Relaxed point defects in MgB7 (Imma)

Each is one defect in a periodic cell, named by the atoms that it adds and removes. Nearby atoms may have rearranged, and its site needn't be the most stable one. Unless it was free, the lattice is the bulk crystal's, which may come from another functional.

Mo in place of one B atom (B111Mg16Mo, charge +3), relaxed in r2SCAN:
128
Lattice="-5.9572 0 -8.1004 -5.9572 0 8.1004 0 10.4365 0" pbc="T T T"
B -5.956 6.944 -7.89
B -5.956 8.692 -7.88
B -5.956 0.911 -6.88
B -6.897 5.859 -6.789
B -5.015 5.859 -6.788
B -6.928 9.782 -6.779
B -5.956 4.332 -6.726
Mg -7.424 2.568 -5.971
Mg -4.488 2.567 -5.971
Mg -5.957 7.603 -5.213
B -5.956 3.982 -5.011
Mo -5.955 0.361 -4.91
B -7.507 4.407 -4.396
B -4.405 4.407 -4.396
B -7.796 0.835 -4.338
B -4.117 0.835 -4.339
B -9.081 1.774 -3.797
B -2.831 1.773 -3.798
B -8.975 3.496 -3.836
B -2.938 3.496 -3.836
B -7.476 6.039 -3.687
B -4.436 6.038 -3.687
B -7.551 9.624 -3.686
B -4.36 9.624 -3.687
B -5.956 8.994 -3.163
B -5.956 6.687 -3.123
Mg -5.959 2.791 -2.898
B -8.115 0.697 -2.671
B -3.797 0.697 -2.671
B -9.874 4.573 -2.728
B -8.019 4.566 -2.718
B -3.893 4.566 -2.718
B -2.038 4.572 -2.728
B -8.94 6.093 -2.621
B -2.972 6.093 -2.621
B -8.979 9.574 -2.61
B -2.933 9.574 -2.61
Mg -10.431 7.808 -2.002
Mg -7.439 7.837 -2.017
Mg -4.472 7.837 -2.017
Mg -1.481 7.808 -2.002
B -5.956 9.616 -1.456
B -5.956 6.097 -1.419
B -6.898 0.689 -1.336
B -5.013 0.689 -1.336
B -6.889 4.572 -1.314
B -5.022 4.572 -1.314
Mg -8.946 2.704 -1.096
Mg -2.971 2.704 -1.097
B -8.934 6.697 -0.94
B -2.978 6.697 -0.941
B -8.936 8.957 -0.925
B -2.976 8.957 -0.925
B -10.441 6.03 -0.365
B -7.427 6.043 -0.363
B -4.484 6.043 -0.363
B -1.471 6.03 -0.365
B -10.434 9.629 -0.366
B -7.429 9.639 -0.381
B -4.482 9.639 -0.381
B -1.478 9.629 -0.366
B -5.956 1.757 -0.216
B -5.956 3.499 -0.2
B -5.956 6.971 0.194
B -5.956 8.716 0.173
B -7.425 0.832 0.348
B -4.487 0.832 0.348
B -10.4 0.851 0.292
B -1.512 0.851 0.292
B -10.438 4.388 0.357
B -7.433 4.413 0.367
B -4.479 4.413 0.367
B -1.475 4.388 0.357
B -8.931 1.526 0.924
B -2.981 1.526 0.924
B -8.95 3.717 0.954
B -2.963 3.717 0.953
Mg -8.807 7.763 1.087
Mg -3.107 7.763 1.087
B -6.884 5.895 1.319
B -5.028 5.896 1.319
B -10.941 9.782 1.322
B -6.867 9.78 1.296
B -5.045 9.78 1.296
B -5.956 0.879 1.407
B -5.956 4.375 1.424
Mg -7.414 2.64 1.99
Mg -4.498 2.64 1.99
B -8.81 0.875 2.59
B -3.102 0.875 2.59
B -8.924 4.352 2.618
B -2.988 4.352 2.618
B -9.852 5.874 2.723
B -7.998 5.884 2.73
B -3.914 5.885 2.73
B -2.06 5.874 2.723
B -9.751 9.773 2.708
B -7.937 9.757 2.716
B -3.975 9.757 2.716
B -2.161 9.773 2.708
Mg -5.957 7.793 2.954
B -5.956 1.507 3.087
B -5.956 3.754 3.112
B -7.391 0.817 3.678
B -4.521 0.817 3.679
B -7.453 4.417 3.684
B -4.459 4.418 3.684
B -8.92 6.951 3.842
B -2.992 6.952 3.842
B -8.888 8.681 3.834
B -3.024 8.681 3.835
B -7.456 6.041 4.414
B -4.456 6.041 4.414
B -7.432 9.603 4.415
B -4.479 9.603 4.416
B -5.956 6.706 4.989
B -5.956 8.919 5.004
Mg -5.958 2.654 5.131
B -7.917 0.665 5.375
B -3.995 0.665 5.375
B -6.866 0.664 6.745
B -5.046 0.664 6.746
B -5.956 6.079 6.678
B -5.956 9.558 6.695
B -6.888 4.56 6.774
B -5.024 4.56 6.774
B -5.956 1.761 7.807
B -5.956 3.483 7.868

Mo in place of one B atom (B111Mg16Mo, charge +1, atomic moments summing to 1.5 μB), loosely relaxed in r2SCAN:
128
Lattice="-5.9572 0 -8.1004 -5.9572 0 8.1004 0 10.4365 0" pbc="T T T"
B -5.951 6.943 -7.895
B -5.954 8.686 -7.868
B -6.88 5.871 -6.788
B -5.019 5.877 -6.784
B -5.95 4.35 -6.701
B -6.874 9.767 -6.745
B -5.009 9.753 -6.745
B -5.934 0.831 -6.622
Mg -6.025 7.806 -5.172
B -5.946 3.769 -5.04
B -5.917 1.537 -4.845
B -7.469 0.836 -4.351
B -4.317 0.822 -4.417
B -7.476 4.424 -4.439
B -4.421 4.417 -4.434
B -2.931 3.485 -3.865
B -8.951 1.737 -3.827
B -8.936 3.481 -3.838
B -7.478 6.048 -3.704
B -4.417 6.039 -3.694
B -7.48 9.634 -3.665
B -4.354 9.634 -3.667
B -5.939 6.613 -3.098
B -5.955 9.051 -3.062
Mg -6.016 3.316 -2.959
B -3.548 0.696 -2.8
B -9.906 0.643 -2.726
B -8.11 0.649 -2.665
B -2.029 4.55 -2.729
B -9.863 4.553 -2.73
B -8.022 4.582 -2.723
B -3.882 4.562 -2.732
B -8.941 6.084 -2.623
B -2.963 6.077 -2.619
B -8.96 9.54 -2.618
B -2.866 9.556 -2.619
Mo -5.518 0.774 -2.369
Mg -7.471 7.802 -2.054
Mg -10.434 7.801 -2.01
Mg -4.454 7.829 -2.01
Mg -1.457 7.81 -1.98
B -5.952 6.102 -1.387
B -6.908 4.605 -1.281
B -5.018 4.595 -1.286
B -6.065 9.469 -1.319
B -7.18 0.601 -1.169
Mg -3.38 2.542 -1.1
Mg -9.042 2.562 -1.081
B -8.938 6.702 -0.93
B -2.969 6.676 -0.937
B -8.964 8.891 -0.911
B -2.969 8.981 -0.938
B -10.437 6.024 -0.363
B -1.46 6.019 -0.366
B -4.517 9.608 -0.397
B -6.05 1.707 -0.257
B -4.48 6.039 -0.346
B -7.43 6.051 -0.344
B -7.502 9.533 -0.268
B -10.441 9.591 -0.332
B -1.462 9.623 -0.335
B -5.996 3.48 -0.195
B -5.952 6.95 0.231
B -5.946 8.668 0.243
B -4.527 0.791 0.275
B -1.467 4.388 0.349
B -10.429 0.794 0.397
B -1.458 0.81 0.378
B -10.438 4.394 0.358
B -7.433 4.415 0.38
B -4.491 4.397 0.374
B -7.479 0.763 0.456
B -2.981 1.458 0.91
B -8.928 3.737 0.939
B -2.969 3.73 0.922
B -8.943 1.464 0.977
Mg -8.941 7.808 1.115
Mg -3.068 7.847 1.078
B -6.878 5.889 1.337
B -5.025 5.878 1.336
B -5.014 9.774 1.301
B -5.949 0.853 1.377
B -5.955 4.357 1.432
B -6.887 9.729 1.351
Mg -10.412 2.612 2.024
Mg -7.412 2.608 1.997
Mg -4.46 2.6 1.998
Mg -1.478 2.588 2.007
B -8.879 0.852 2.615
B -2.978 0.863 2.629
B -2.978 4.348 2.614
B -8.916 4.359 2.616
B -9.849 5.889 2.72
B -7.996 5.891 2.732
B -3.901 5.879 2.727
B -2.049 5.884 2.712
B -7.961 9.736 2.749
B -9.82 9.763 2.741
B -3.896 9.775 2.724
B -2.032 9.782 2.753
Mg -5.991 7.824 2.959
B -5.912 1.471 3.076
B -5.942 3.735 3.113
B -7.366 0.788 3.64
B -4.439 0.815 3.68
B -7.446 4.414 3.682
B -4.442 4.4 3.686
B -2.979 6.958 3.838
B -2.98 8.694 3.843
B -8.914 6.954 3.852
B -8.889 8.684 3.867
B -8.772 1.745 4.182
B -7.452 6.034 4.415
B -4.447 6.03 4.41
B -7.391 9.583 4.405
B -4.447 9.599 4.408
B -5.949 6.693 4.984
B -5.928 8.921 5
Mg -6.083 2.613 5.149
B -7.829 0.645 5.337
B -5.947 6.066 6.675
B -5.938 9.553 6.705
B -5.01 0.638 6.812
B -6.825 0.653 6.8
B -6.875 4.542 6.772
B -5.017 4.544 6.776
B -5.936 1.724 7.927
B -5.948 3.469 7.898

Mo in place of one B atom (B111Mg16Mo, charge -1), loosely relaxed in r2SCAN:
128
Lattice="-5.9572 0 -8.1004 -5.9572 0 8.1004 0 10.4365 0" pbc="T T T"
B -5.958 6.946 -7.896
B -5.96 8.688 -7.875
B -6.885 5.874 -6.789
B -5.027 5.879 -6.786
B -6.88 9.773 -6.755
B -5.015 9.757 -6.754
B -5.957 4.354 -6.7
B -5.939 0.835 -6.633
Mg -5.968 7.84 -5.129
B -5.953 3.754 -5.042
B -5.924 1.542 -4.865
B -7.469 0.848 -4.356
B -4.322 0.819 -4.411
B -7.478 4.411 -4.436
B -4.428 4.408 -4.432
B -2.934 3.478 -3.862
B -8.957 1.734 -3.832
B -8.943 3.477 -3.837
B -7.469 6.037 -3.702
B -4.434 6.032 -3.691
B -7.47 9.646 -3.663
B -4.348 9.639 -3.653
B -5.945 6.636 -3.109
B -5.958 9.047 -3.057
Mg -6.003 3.268 -2.94
B -3.549 0.658 -2.793
B -9.904 0.64 -2.73
B -8.106 0.649 -2.668
B -9.867 4.552 -2.727
B -8.023 4.572 -2.72
B -3.895 4.564 -2.728
B -2.038 4.551 -2.728
B -8.939 6.083 -2.624
B -2.973 6.082 -2.622
B -8.96 9.54 -2.631
B -2.854 9.536 -2.645
Mo -5.493 0.817 -2.351
Mg -7.465 7.814 -2.07
Mg -4.473 7.843 -2.014
Mg -1.463 7.81 -1.989
B -5.96 6.116 -1.394
B -6.907 4.613 -1.275
B -5.034 4.614 -1.284
B -6.075 9.473 -1.344
B -7.162 0.617 -1.186
Mg -8.811 2.536 -1.078
Mg -3.546 2.521 -1.145
B -2.973 8.98 -0.951
B -8.94 6.709 -0.931
B -2.978 6.687 -0.937
B -8.968 8.891 -0.917
B -10.443 6.029 -0.364
B -1.468 6.024 -0.367
B -4.53 9.626 -0.423
B -7.433 6.061 -0.344
B -4.493 6.05 -0.347
B -7.496 9.534 -0.285
B -10.446 9.589 -0.34
B -1.467 9.622 -0.344
B -6.062 1.739 -0.245
B -6.011 3.5 -0.165
B -5.959 6.964 0.237
B -5.945 8.68 0.233
B -4.544 0.801 0.252
B -1.473 4.391 0.344
B -10.436 0.796 0.387
B -7.488 0.763 0.442
B -1.464 0.814 0.364
B -10.444 4.396 0.353
B -7.437 4.432 0.389
B -4.5 4.409 0.375
B -2.987 1.467 0.894
B -8.937 3.742 0.938
B -2.977 3.727 0.911
B -8.952 1.453 0.98
Mg -8.878 7.838 1.114
Mg -3.077 7.887 1.07
B -6.885 5.909 1.344
B -5.032 5.889 1.341
B -6.895 9.738 1.337
B -5.018 9.773 1.289
B -5.949 0.862 1.364
B -5.966 4.374 1.441
Mg -10.418 2.607 2.02
Mg -7.416 2.602 1.987
Mg -4.472 2.597 1.982
Mg -1.481 2.586 1.995
B -8.887 0.856 2.622
B -2.979 0.87 2.626
B -2.982 4.343 2.614
B -8.923 4.354 2.62
B -9.859 5.884 2.722
B -8.006 5.893 2.733
B -3.902 5.878 2.729
B -2.05 5.878 2.715
B -7.963 9.731 2.738
B -9.832 9.759 2.743
B -3.903 9.78 2.716
B -2.034 9.787 2.75
Mg -5.973 7.863 2.939
B -5.918 1.469 3.07
B -5.948 3.733 3.118
B -7.371 0.781 3.627
B -4.441 0.816 3.676
B -7.455 4.413 3.683
B -4.447 4.397 3.689
B -8.922 6.951 3.845
B -2.978 6.953 3.837
B -8.895 8.677 3.849
B -2.981 8.695 3.836
B -8.774 1.733 4.188
B -7.46 6.035 4.413
B -4.446 6.029 4.41
B -7.391 9.57 4.394
B -4.446 9.596 4.398
B -5.952 6.698 4.975
B -5.926 8.915 4.989
Mg -6.063 2.586 5.158
B -7.829 0.636 5.32
Mg -4.473 7.803 6.081
B -5.951 6.071 6.673
B -5.94 9.551 6.699
B -6.827 0.648 6.785
B -5.01 0.635 6.804
B -6.879 4.547 6.767
B -5.023 4.548 6.772
B -5.942 1.723 7.912
B -5.953 3.471 7.891

Mo in place of one B atom (B111Mg16Mo, charge -3), loosely relaxed in r2SCAN:
128
Lattice="-5.9572 0 -8.1004 -5.9572 0 8.1004 0 10.4365 0" pbc="T T T"
B -5.97 6.942 -7.902
B -5.977 8.686 -7.894
B -6.894 5.873 -6.779
B -5.036 5.877 -6.789
B -6.889 9.758 -6.771
B -5.034 9.762 -6.774
B -5.962 0.85 -6.673
B -5.961 4.344 -6.684
B -5.955 1.481 -5.001
B -5.954 3.723 -5.007
Mg -5.771 7.975 -4.964
B -7.476 0.822 -4.393
B -7.471 4.379 -4.413
B -4.438 4.393 -4.436
B -4.443 0.9 -4.3
B -2.924 3.515 -3.937
B -8.948 1.721 -3.827
B -8.954 3.461 -3.838
B -7.462 5.999 -3.69
B -4.443 6.007 -3.704
B -4.448 9.626 -3.679
B -7.484 9.656 -3.653
B -5.958 6.555 -3.112
B -5.955 9.193 -3.003
B -3.636 1.846 -2.91
Mg -6.022 2.663 -2.949
B -2.047 4.55 -2.758
B -9.892 0.645 -2.722
B -8.052 0.658 -2.688
B -2.129 0.729 -2.716
B -9.872 4.532 -2.72
B -8.022 4.519 -2.721
B -3.903 4.546 -2.743
B -8.935 6.057 -2.618
B -2.981 6.065 -2.64
B -8.95 9.564 -2.6
B -2.997 9.558 -2.631
Mg -7.423 7.812 -2.085
Mg -4.492 7.828 -2.069
Mg -1.528 7.829 -2.043
Mo -4.651 0.59 -1.862
B -5.955 6.049 -1.427
B -6.902 0.643 -1.319
B -6.881 4.515 -1.312
B -5.02 4.543 -1.327
B -6.02 9.452 -1.293
Mg -8.822 2.51 -1.1
B -2.988 6.639 -0.955
Mg -3.033 2.707 -0.918
B -8.934 6.693 -0.937
B -8.953 8.914 -0.925
B -2.997 8.966 -0.939
B -10.451 6.023 -0.368
B -7.428 6 -0.368
B -4.498 6.014 -0.368
B -1.482 6.016 -0.371
B -10.462 9.593 -0.357
B -1.484 9.614 -0.364
B -4.5 9.489 -0.251
B -7.461 9.583 -0.325
B -5.926 1.675 -0.217
B -5.954 3.437 -0.186
B -5.98 6.912 0.232
B -10.447 4.389 0.35
B -5.993 8.622 0.275
B -4.48 0.737 0.379
B -10.449 0.792 0.354
B -7.418 0.782 0.37
B -1.469 0.798 0.37
B -7.423 4.368 0.361
B -4.497 4.389 0.365
B -1.468 4.391 0.361
B -8.939 1.442 0.911
B -8.935 3.719 0.918
B -2.974 1.394 0.99
B -2.982 3.773 0.986
Mg -3.051 7.854 1.048
Mg -8.829 7.857 1.116
B -6.885 5.856 1.32
B -5.035 5.854 1.326
B -6.9 9.718 1.347
B -5.958 0.815 1.418
B -5.962 4.324 1.423
B -5.011 9.718 1.376
Mg -10.415 2.578 2.012
Mg -7.438 2.567 2.01
Mg -4.486 2.562 1.98
Mg -1.499 2.586 2.016
B -8.929 0.813 2.559
B -2.982 4.343 2.64
B -8.927 4.373 2.582
B -2.974 0.844 2.662
B -9.864 5.878 2.705
B -8.005 5.9 2.706
B -3.912 5.871 2.735
B -2.056 5.87 2.727
B -8.023 9.743 2.736
B -9.894 9.762 2.742
B -3.905 9.752 2.768
B -2.044 9.765 2.754
Mg -6.039 7.863 2.941
B -5.932 1.433 3.098
B -5.949 3.714 3.11
B -7.407 0.752 3.638
B -4.448 0.797 3.698
B -7.444 4.425 3.654
B -4.456 4.383 3.693
B -8.937 6.953 3.824
B -8.71 1.823 3.93
B -2.976 6.937 3.855
B -8.96 8.688 3.87
B -2.97 8.687 3.879
B -7.464 6.032 4.397
B -4.453 6.022 4.412
B -7.498 9.621 4.429
B -4.452 9.604 4.432
B -5.965 6.688 4.983
B -5.971 8.962 4.996
Mg -6.06 2.51 5.137
Mg -4.482 7.812 6.078
B -5.971 6.069 6.672
B -5.978 9.564 6.678
B -5.045 0.647 6.782
B -6.895 0.667 6.768
B -6.887 4.53 6.764
B -5.037 4.534 6.77
B -5.963 1.718 7.896
B -5.958 3.465 7.891

Mo in place of one B atom (B111Mg16Mo, charge -2, atomic moments summing to 0.7 μB), loosely relaxed in r2SCAN:
128
Lattice="-5.9572 0 -8.1004 -5.9572 0 8.1004 0 10.4365 0" pbc="T T T"
B -5.969 6.944 -7.901
B -5.976 8.687 -7.905
B -6.893 5.879 -6.77
B -5.036 5.878 -6.781
B -6.889 9.757 -6.778
B -5.036 9.759 -6.789
B -5.966 0.849 -6.683
B -5.965 4.348 -6.675
B -5.959 1.472 -5.015
B -5.96 3.721 -4.999
Mg -5.805 7.947 -5.017
B -7.472 0.811 -4.401
B -7.471 4.387 -4.408
B -4.457 4.397 -4.431
B -4.453 0.875 -4.349
B -2.968 3.506 -3.881
B -8.942 1.72 -3.832
B -8.948 3.463 -3.834
B -7.468 6.009 -3.683
B -4.448 6.009 -3.697
B -7.479 9.641 -3.659
B -4.448 9.63 -3.714
B -5.957 6.586 -3.101
Mg -6.132 2.622 -2.953
B -5.954 9.125 -3.032
B -3.697 2.069 -2.89
B -9.884 0.646 -2.727
B -8.04 0.655 -2.698
B -2.117 0.715 -2.722
B -9.872 4.532 -2.716
B -8.019 4.528 -2.716
B -3.923 4.541 -2.718
B -2.044 4.549 -2.736
B -2.98 9.566 -2.652
B -8.938 6.059 -2.61
B -2.981 6.06 -2.628
B -8.946 9.562 -2.605
Mg -7.433 7.813 -2.057
Mg -4.475 7.826 -2.05
Mg -1.526 7.827 -2.04
Mo -4.593 0.586 -1.919
B -5.959 6.058 -1.409
B -6.883 0.647 -1.332
B -6.881 4.525 -1.306
B -5.026 4.551 -1.318
B -6.007 9.484 -1.32
Mg -8.864 2.528 -1.099
Mg -2.874 2.655 -0.88
B -2.988 6.636 -0.948
B -8.939 6.69 -0.932
B -8.953 8.925 -0.93
B -2.992 8.984 -0.946
B -10.453 6.024 -0.363
B -7.434 6.008 -0.355
B -4.498 6.016 -0.357
B -1.48 6.021 -0.362
B -10.462 9.598 -0.369
B -1.481 9.617 -0.371
B -4.49 9.512 -0.26
B -7.455 9.593 -0.34
B -5.921 1.687 -0.227
B -5.951 3.447 -0.187
B -5.978 6.921 0.234
B -10.45 0.793 0.347
B -5.982 8.64 0.251
B -4.472 0.749 0.364
B -7.415 0.786 0.357
B -1.467 0.795 0.367
B -10.448 4.392 0.359
B -7.426 4.376 0.369
B -4.496 4.389 0.369
B -1.467 4.398 0.373
B -8.941 1.443 0.906
B -8.94 3.717 0.928
B -2.973 1.384 0.996
B -2.983 3.785 0.993
Mg -3.045 7.851 1.046
Mg -8.873 7.849 1.107
B -6.891 5.855 1.332
B -5.037 5.86 1.336
B -6.893 9.73 1.332
B -5.954 0.823 1.412
B -5.962 4.329 1.431
B -5.012 9.73 1.366
Mg -10.437 2.579 1.992
Mg -7.429 2.566 1.985
Mg -4.483 2.568 1.97
Mg -1.505 2.589 2.025
B -8.943 0.817 2.559
B -8.945 4.341 2.603
B -2.985 4.347 2.646
B -2.973 0.84 2.659
B -9.867 5.871 2.718
B -8.01 5.863 2.723
B -3.914 5.871 2.743
B -2.057 5.873 2.735
B -9.888 9.735 2.712
B -8.018 9.733 2.718
B -2.044 9.757 2.749
B -3.905 9.749 2.763
Mg -6.015 7.848 2.944
B -5.933 1.448 3.102
B -5.953 3.697 3.119
B -7.409 0.758 3.653
B -4.446 0.796 3.693
B -7.451 4.385 3.685
B -4.458 4.382 3.698
B -8.937 6.935 3.836
B -2.979 6.938 3.862
B -8.946 8.68 3.852
B -2.971 8.685 3.876
B -8.754 1.753 3.966
B -7.468 6.017 4.41
B -4.456 6.018 4.42
B -7.482 9.601 4.407
B -4.449 9.602 4.429
B -5.966 6.68 4.987
B -5.966 8.955 4.988
Mg -5.969 2.521 5.152
Mg -4.482 7.811 6.077
B -5.971 6.07 6.678
B -5.977 9.565 6.666
B -5.043 0.649 6.775
B -6.894 0.665 6.76
B -6.889 4.534 6.778
B -5.038 4.535 6.779
B -5.964 1.72 7.892
B -5.959 3.468 7.899

Mo in place of one B atom (B111Mg16Mo, atomic moments summing to 0.8 μB), loosely relaxed in r2SCAN:
128
Lattice="-5.9572 0 -8.1004 -5.9572 0 8.1004 0 10.4365 0" pbc="T T T"
B -5.952 6.944 -7.894
B -5.952 8.686 -7.871
B -6.88 5.872 -6.786
B -5.021 5.877 -6.782
B -6.871 9.769 -6.751
B -5.951 4.353 -6.696
B -5.006 9.754 -6.749
B -5.931 0.832 -6.625
Mg -6.037 7.809 -5.162
B -5.948 3.754 -5.036
B -5.919 1.54 -4.863
B -7.464 0.84 -4.357
B -4.322 0.817 -4.411
B -7.474 4.413 -4.434
B -4.427 4.411 -4.429
B -2.931 3.484 -3.863
B -8.95 1.733 -3.83
B -8.936 3.477 -3.835
B -7.471 6.037 -3.699
B -4.426 6.036 -3.69
B -7.471 9.634 -3.668
B -4.356 9.626 -3.663
B -5.944 6.632 -3.102
B -5.955 9.015 -3.067
Mg -6.024 3.256 -2.94
B -3.536 0.698 -2.791
B -9.897 0.641 -2.728
B -8.098 0.645 -2.671
B -9.862 4.551 -2.726
B -8.019 4.576 -2.718
B -3.89 4.562 -2.728
B -2.033 4.55 -2.726
B -8.939 6.081 -2.62
B -2.967 6.078 -2.616
B -8.954 9.538 -2.626
B -2.864 9.554 -2.62
Mo -5.495 0.769 -2.362
Mg -7.471 7.802 -2.057
Mg -10.429 7.802 -2.013
Mg -4.457 7.831 -2.011
Mg -1.458 7.81 -1.983
B -5.955 6.111 -1.387
B -10.962 0.636 -1.292
B -6.903 4.611 -1.274
B -5.029 4.606 -1.282
B -6.059 9.452 -1.33
B -7.16 0.599 -1.177
Mg -8.958 2.547 -1.082
Mg -3.493 2.548 -1.11
B -8.938 6.704 -0.927
B -2.97 6.683 -0.934
B -8.962 8.893 -0.914
B -2.965 8.976 -0.939
B -10.439 6.026 -0.36
B -1.461 6.022 -0.364
B -4.517 9.608 -0.403
B -6.051 1.731 -0.258
B -4.486 6.046 -0.343
B -7.43 6.057 -0.339
B -7.492 9.533 -0.276
B -10.438 9.591 -0.336
B -1.458 9.621 -0.338
B -6.004 3.494 -0.17
B -5.954 6.957 0.239
B -5.947 8.671 0.24
B -4.535 0.791 0.257
B -10.428 0.795 0.393
B -7.479 0.763 0.448
B -1.456 0.81 0.371
B -10.439 4.396 0.359
B -7.432 4.427 0.39
B -4.495 4.406 0.379
B -1.468 4.39 0.35
B -2.981 1.46 0.9
B -8.93 3.743 0.942
B -2.971 3.73 0.92
B -8.942 1.459 0.979
Mg -8.93 7.825 1.117
Mg -3.093 7.864 1.076
B -6.88 5.902 1.345
B -5.027 5.887 1.343
B -6.889 9.732 1.347
B -5.015 9.773 1.296
B -5.948 0.855 1.371
B -5.959 4.37 1.441
Mg -10.412 2.61 2.024
Mg -7.408 2.607 1.987
Mg -4.463 2.598 1.99
Mg -1.476 2.586 1.998
B -8.879 0.853 2.619
B -2.976 0.864 2.625
B -2.978 4.344 2.617
B -8.917 4.359 2.621
B -9.854 5.887 2.725
B -8 5.896 2.736
B -3.899 5.878 2.732
B -2.047 5.879 2.717
B -7.96 9.735 2.748
B -9.82 9.764 2.743
B -3.898 9.776 2.721
B -2.03 9.782 2.749
Mg -5.995 7.837 2.951
B -5.912 1.472 3.075
B -5.943 3.733 3.119
B -7.364 0.785 3.637
B -4.436 0.814 3.678
B -7.449 4.415 3.685
B -4.442 4.397 3.691
B -2.976 6.953 3.84
B -2.978 8.692 3.838
B -8.918 6.953 3.856
B -8.893 8.684 3.869
B -8.773 1.744 4.185
B -7.455 6.035 4.418
B -4.445 6.028 4.413
B -7.389 9.579 4.402
B -4.444 9.597 4.404
B -5.948 6.695 4.983
B -5.924 8.917 4.996
Mg -6.096 2.608 5.156
B -7.822 0.64 5.332
B -5.947 6.068 6.677
B -5.934 9.552 6.702
B -6.819 0.65 6.793
B -6.875 4.545 6.773
B -5.018 4.545 6.777
B -5.935 1.723 7.92
B -5.949 3.47 7.897

Mo in place of one B atom (B111Mg16Mo, charge +2, atomic moments summing to 0.8 μB), loosely relaxed in r2SCAN:
128
Lattice="-5.9572 0 -8.1004 -5.9572 0 8.1004 0 10.4365 0" pbc="T T T"
B -5.955 6.94 -7.891
B -5.955 8.686 -7.882
B -5.955 0.892 -6.883
B -6.893 5.855 -6.787
B -5.017 5.856 -6.787
B -6.909 9.785 -6.788
B -5.001 9.785 -6.788
B -5.955 4.326 -6.719
Mg -7.422 2.553 -5.972
Mg -4.488 2.552 -5.971
Mg -5.956 7.634 -5.207
B -5.955 3.928 -5
Mo -5.955 0.411 -4.876
B -7.498 4.403 -4.398
B -4.413 4.403 -4.397
B -7.816 0.841 -4.337
B -4.094 0.841 -4.338
B -9.094 1.77 -3.786
B -2.817 1.77 -3.786
B -8.976 3.494 -3.836
B -2.935 3.494 -3.836
B -7.476 6.034 -3.69
B -4.435 6.034 -3.689
B -7.557 9.644 -3.679
B -4.353 9.644 -3.679
B -5.955 9.021 -3.159
B -5.955 6.679 -3.126
Mg -5.966 2.671 -2.945
B -8.135 0.698 -2.667
B -3.775 0.698 -2.667
B -9.874 4.572 -2.729
B -8.018 4.562 -2.721
B -3.893 4.562 -2.721
B -2.037 4.572 -2.729
B -8.938 6.09 -2.623
B -2.972 6.09 -2.623
B -8.981 9.574 -2.61
B -2.929 9.574 -2.61
Mg -10.428 7.808 -2.003
Mg -7.437 7.839 -2.027
Mg -4.473 7.84 -2.027
Mg -1.482 7.808 -2.003
B -5.955 9.617 -1.454
B -5.955 6.092 -1.422
B -6.902 0.687 -1.336
B -5.008 0.687 -1.336
B -6.888 4.564 -1.32
B -5.023 4.564 -1.32
Mg -8.947 2.691 -1.098
Mg -2.984 2.692 -1.098
B -8.931 6.694 -0.942
B -2.98 6.694 -0.942
B -8.934 8.956 -0.932
B -2.977 8.956 -0.932
B -10.44 6.027 -0.364
B -7.426 6.039 -0.366
B -4.485 6.039 -0.366
B -1.471 6.027 -0.364
B -10.431 9.613 -0.356
B -7.43 9.638 -0.381
B -4.481 9.638 -0.381
B -1.48 9.613 -0.356
B -5.955 1.753 -0.219
B -5.955 3.495 -0.204
B -5.955 6.968 0.191
B -5.955 8.715 0.169
B -10.405 0.842 0.296
B -7.423 0.828 0.346
B -4.487 0.828 0.346
B -1.505 0.842 0.295
B -10.44 4.383 0.358
B -7.431 4.409 0.364
B -4.48 4.409 0.365
B -1.47 4.383 0.358
B -8.928 1.518 0.921
B -2.982 1.518 0.921
B -8.95 3.713 0.953
B -2.961 3.713 0.953
Mg -8.836 7.781 1.084
Mg -3.076 7.782 1.084
B -6.884 5.894 1.318
B -5.027 5.894 1.318
B -6.862 9.778 1.292
B -5.048 9.778 1.292
B -5.955 0.875 1.403
B -5.955 4.372 1.423
Mg -7.417 2.635 1.992
Mg -4.493 2.635 1.993
B -8.804 0.865 2.591
B -3.106 0.865 2.591
B -8.927 4.349 2.62
B -2.984 4.349 2.62
B -9.853 5.871 2.723
B -7.999 5.883 2.728
B -3.911 5.883 2.728
B -2.058 5.871 2.723
B -9.753 9.784 2.714
B -7.933 9.751 2.714
B -3.977 9.752 2.714
B -2.158 9.784 2.714
Mg -5.956 7.814 2.956
B -5.955 1.501 3.082
B -5.955 3.75 3.114
B -7.384 0.808 3.676
B -4.526 0.809 3.676
B -7.453 4.417 3.684
B -4.458 4.416 3.684
B -8.922 6.951 3.842
B -2.989 6.952 3.842
B -8.892 8.684 3.833
B -3.018 8.684 3.833
B -7.456 6.041 4.412
B -4.455 6.041 4.412
B -7.427 9.596 4.409
B -4.483 9.597 4.409
B -5.955 6.706 4.987
B -5.955 8.915 5.009
Mg -5.964 2.625 5.137
B -7.9 0.655 5.377
B -4.01 0.655 5.377
B -6.859 0.652 6.749
B -5.051 0.652 6.749
B -5.955 6.078 6.678
B -5.955 9.545 6.698
B -6.886 4.559 6.773
B -5.025 4.559 6.773
B -5.955 1.756 7.811
B -5.955 3.48 7.864
